Relaxed crystal structures

HfCoRuGa (F-43m), relaxed in r2SCAN:
{"group": "F-43m", "cell": {"a": 6.11}, "sites": [["Hf", "4a", 0, 0, 0], ["Ga", "4b", 0.5, 0.5, 0.5], ["Ru", "4c", 0.25, 0.25, 0.25], ["Co", "4d", 0.75, 0.75, 0.75]]}

Hf4GaC3 (R-3m), relaxed in r2SCAN:
{"group": "R-3m", "cell": {"a": 3.291, "c": 36.67}, "sites": [["Ga", "3a", 0, 0, 0], ["C", "3b", 0, 0, 0.5], ["Hf", "6c", 0, 0, 0.3936], ["Hf", "6c", 0, 0, 0.1313], ["C", "6c", 0, 0, 0.241]]}

Hf3GaC2 (P-3m1), relaxed in r2SCAN:
{"group": "P-3m1", "cell": {"a": 3.287, "c": 9.584}, "sites": [["Hf", "1a", 0, 0, 0], ["Ga", "1b", 0, 0, 0.5], ["C", "2d", "1/3", "2/3", 0.1442], ["Hf", "2d", "1/3", "2/3", 0.7322]]}

Hf2TaGaC2 (P-3m1), relaxed in r2SCAN:
{"group": "P-3m1", "cell": {"a": 3.243, "c": 9.428}, "sites": [["Ta", "1a", 0, 0, 0], ["Ga", "1b", 0, 0, 0.5], ["C", "2d", "1/3", "2/3", 0.1367], ["Hf", "2d", "1/3", "2/3", 0.7358]]}

Hf2Ta2GaC3 (R-3m), relaxed in r2SCAN:
{"group": "R-3m", "cell": {"a": 3.204, "c": 36.279}, "sites": [["Ga", "3a", 0, 0, 0], ["C", "3b", 0, 0, 0.5], ["Ta", "6c", 0, 0, 0.3925], ["Hf", "6c", 0, 0, 0.1299], ["C", "6c", 0, 0, 0.2425]]}

Hf2Ta2GaC3 (P63/mmc), relaxed in r2SCAN:
{"group": "P6_3/mmc", "cell": {"a": 3.201, "c": 24.095}, "sites": [["Ta", "4e", 0, 0, 0.1621], ["Hf", "4f", "1/3", "2/3", 0.0552], ["Ga", "2c", "1/3", "2/3", 0.25], ["C", "2a", 0, 0, 0], ["C", "4f", "1/3", "2/3", 0.614]]}

Sc2Hf2GaC3 (R-3m), relaxed in r2SCAN:
{"group": "R-3m", "cell": {"a": 3.285, "c": 37.875}, "sites": [["Ga", "3a", 0, 0, 0], ["C", "3b", 0, 0, 0.5], ["Sc", "6c", 0, 0, 0.3965], ["Hf", "6c", 0, 0, 0.1314], ["C", "6c", 0, 0, 0.2379]]}

Hf2GaC (R-3m), relaxed in r2SCAN:
{"group": "R-3m", "cell": {"a": 3.278, "c": 20.782}, "sites": [["Ga", "3a", 0, 0, 0], ["C", "3b", 0, 0, 0.5], ["Hf", "6c", 0, 0, 0.2268]]}

Hf3TaGaC3 (R3m), relaxed in r2SCAN:
{"group": "R3m", "cell": {"a": 3.259, "c": 36.197}, "sites": [["Ga", "3a", 0, 0, 0], ["Hf", "3a", 0, 0, 0.3943], ["C", "3a", 0, 0, 0.7608], ["Ta", "3a", 0, 0, 0.1302], ["C", "3a", 0, 0, 0.4975], ["Hf", "3a", 0, 0, 0.8666], ["C", "3a", 0, 0, 0.2395], ["Hf", "3a", 0, 0, 0.6055]]}

Hf3GaC2 (P63/mmc), relaxed in r2SCAN:
{"group": "P6_3/mmc", "cell": {"a": 3.29, "c": 38.349}, "sites": [["Ga", "2a", 0, 0, 0], ["Ga", "2b", 0, 0, 0.25], ["Hf", "4f", "1/3", "2/3", 0.0581], ["C", "4f", "1/3", "2/3", 0.589], ["Hf", "4e", 0, 0, 0.1249], ["C", "4f", "1/3", "2/3", 0.1612], ["Hf", "4f", "1/3", "2/3", 0.6917]]}

Hf3GaC2 (R-3m), relaxed in r2SCAN:
{"group": "R-3m", "cell": {"a": 3.291, "c": 57.564}, "sites": [["C", "3a", 0, 0, 0], ["C", "3b", 0, 0, 0.5], ["Hf", "6c", 0, 0, 0.355], ["Ga", "6c", 0, 0, 0.2731], ["Hf", "6c", 0, 0, 0.4325], ["C", "6c", 0, 0, 0.1192], ["Hf", "6c", 0, 0, 0.1891]]}
